Relaxed surfaces of Sc2Te3 (Fddd)

Miller indices refer to the conventional cell with roughly a = 8.2 Å, b = 11.6 Å, c = 24.6 Å. A slab's termination, or an adsorbate's site, needn't be the most stable one. Unless it was free, the lattice is the bulk crystal's, which may come from another functional.

A (010) slab (16 Sc and 24 Te atoms), relaxed in r2SCAN+rVV10:
40
Lattice="8.2549 0 0 -4.1275 12.3406 0 0 0 23.6475" pbc="T T F"
Te 1.119 7.257 7.068
Te 0.944 11.254 7.068
Te 1.1 3.055 7.358
Te 5.091 3.115 7.358
Te 5.094 7.279 7.408
Te -3.03 11.231 7.408
Sc 3.151 1.042 7.632
Sc 3.041 5.128 7.632
Sc -0.915 9.201 7.664
Sc 2.979 9.31 7.664
Sc 1.011 3.065 10.211
Sc 5.18 3.106 10.211
Te 7.22 1.02 10.349
Te -1.028 5.151 10.349
Te 3.102 1.017 10.438
Te 3.089 5.153 10.438
Sc 5.166 7.219 10.364
Sc -3.102 11.291 10.364
Te -1.008 9.253 10.463
Te 3.072 9.257 10.463
Te 1.055 3.083 13.184
Te 5.136 3.087 13.184
Te 1.039 7.187 13.21
Te 1.025 11.323 13.21
Sc 7.23 1.049 13.283
Sc -1.039 5.121 13.283
Te 5.156 7.19 13.299
Te -3.092 11.321 13.299
Sc -1.052 9.235 13.436
Sc 3.116 9.276 13.436
Sc 1.148 3.031 15.983
Sc 5.043 3.139 15.983
Sc 1.087 7.213 16.015
Sc 0.977 11.298 16.015
Te 7.158 1.109 16.24
Te -0.967 5.061 16.24
Te -0.963 9.226 16.29
Te 3.027 9.285 16.29
Te 3.183 1.087 16.579
Te 3.008 5.083 16.579

A (103) slab (32 Sc and 48 Te atoms), relaxed in r2SCAN+rVV10:
80
Lattice="11.6613 0 0 0 17.4818 0 0 0 23.681" pbc="T T F"
Te 1.427 1.445 7.141
Te 10.294 4.308 7.051
Te 4.404 10.186 7.141
Te 7.198 13.049 7.051
Te 7.251 1.322 7.365
Te 4.298 4.247 7.428
Te 1.414 7.226 7.401
Te 7.321 7.356 7.425
Te 10.241 10.063 7.365
Te 1.532 12.988 7.428
Te 4.417 15.967 7.401
Te 10.171 16.097 7.425
Sc 1.432 4.241 7.635
Sc 4.398 12.981 7.635
Sc 4.245 1.44 7.664
Sc 10.252 1.484 7.655
Sc 10.154 7.136 7.681
Sc 1.586 10.181 7.664
Sc 7.24 10.225 7.655
Sc 7.338 15.876 7.681
Sc 7.273 1.409 10.298
Sc 4.381 4.364 10.327
Sc 1.48 7.221 10.324
Sc 7.26 7.229 10.303
Sc 10.219 10.15 10.298
Sc 1.45 13.105 10.327
Sc 4.351 15.962 10.324
Sc 10.232 15.97 10.303
Te 10.195 1.427 10.446
Te 7.289 4.315 10.41
Te 4.363 7.266 10.38
Te 7.297 10.168 10.446
Te 10.203 13.056 10.41
Te 1.468 16.006 10.38
Te 4.355 1.395 10.462
Te 1.442 4.326 10.451
Te 10.208 7.22 10.484
Te 1.476 10.136 10.462
Te 4.389 13.066 10.451
Te 7.284 15.961 10.484
Te 1.476 1.41 13.219
Te 7.297 1.378 13.235
Te 10.208 4.326 13.197
Te 1.442 7.221 13.23
Te 10.195 10.119 13.235
Te 4.355 10.151 13.219
Te 7.284 13.067 13.197
Te 4.389 15.961 13.23
Te 4.363 4.281 13.301
Te 7.289 7.231 13.271
Te 1.468 13.021 13.301
Te 10.203 15.972 13.271
Sc 10.219 1.396 13.383
Sc 1.48 4.325 13.357
Sc 7.26 4.317 13.378
Sc 4.381 7.182 13.354
Sc 7.273 10.137 13.383
Sc 4.351 13.066 13.357
Sc 10.232 13.058 13.378
Sc 1.45 15.923 13.354
Sc 7.24 1.321 16.026
Sc 1.586 1.365 16.017
Sc 10.154 4.411 16
Sc 1.432 7.306 16.046
Sc 4.245 10.106 16.017
Sc 10.252 10.062 16.026
Sc 7.338 13.151 16
Sc 4.398 16.046 16.046
Te 10.241 1.483 16.316
Te 7.321 4.19 16.256
Te 1.414 4.32 16.28
Te 4.298 7.299 16.253
Te 7.251 10.224 16.316
Te 10.171 12.931 16.256
Te 4.417 13.061 16.28
Te 1.532 16.04 16.253
Te 4.404 1.36 16.54
Te 1.427 10.101 16.54
Te 10.294 7.238 16.63
Te 7.198 15.979 16.63

A (102) slab (24 Sc and 36 Te atoms), relaxed in r2SCAN+rVV10:
60
Lattice="11.6613 0 0 5.8307 14.847 0 0 0 24.6518" pbc="T T F"
Te 4.646 8.375 6.942
Te 10.012 8.624 7.371
Sc 7.231 8.193 7.771
Te 7.34 5.467 7.938
Te 13.096 5.836 7.979
Sc 4.437 5.913 8.188
Sc 10.145 5.933 8.277
Te 10.279 3.039 8.645
Te 4.331 3.066 8.626
Te 1.339 0.17 8.651
Sc 1.518 3.063 8.902
Te 7.362 0.208 9.205
Sc 10.216 0.179 9.329
Te 16.049 12.203 9.341
Te 10.214 12.301 9.65
Sc 7.213 12.459 9.804
Sc 13.221 12.33 9.938
Sc 10.183 9.467 10.174
Te 13.106 9.419 10.27
Te 7.248 9.56 10.265
Sc 13.119 6.54 10.837
Te 4.375 6.544 10.946
Te 10.205 6.538 11.011
Sc 4.406 3.676 11.438
Te 7.318 3.681 11.549
Sc 10.205 3.67 11.511
Te 1.466 3.688 11.636
Te 4.359 0.809 11.958
Sc 7.289 0.833 12.037
Te 10.247 0.787 12.093
Te 7.245 12.842 12.559
Sc 10.203 12.797 12.615
Te 13.133 12.821 12.694
Te 4.364 9.942 13.016
Te 10.174 9.949 13.103
Sc 7.287 9.96 13.141
Sc 13.086 9.954 13.214
Te 7.287 7.092 13.641
Te 13.117 7.086 13.706
Sc 4.373 7.09 13.815
Te 10.243 4.07 14.387
Te 4.386 4.211 14.382
Sc 7.309 4.163 14.477
Sc 4.271 1.3 14.714
Sc 10.279 1.171 14.848
Te 7.278 1.329 15.002
Te 1.443 1.427 15.311
Sc 7.276 13.451 15.322
Te 10.13 13.422 15.447
Sc 4.313 10.567 15.75
Te 7.213 10.591 16.007
Te 13.161 10.564 16.026
Te 16.153 13.46 16.001
Sc 7.347 7.697 16.375
Sc 13.055 7.717 16.464
Te 4.396 7.794 16.673
Te 10.152 8.163 16.714
Sc 10.261 5.437 16.881
Te 7.48 5.005 17.28
Te 12.846 5.255 17.709
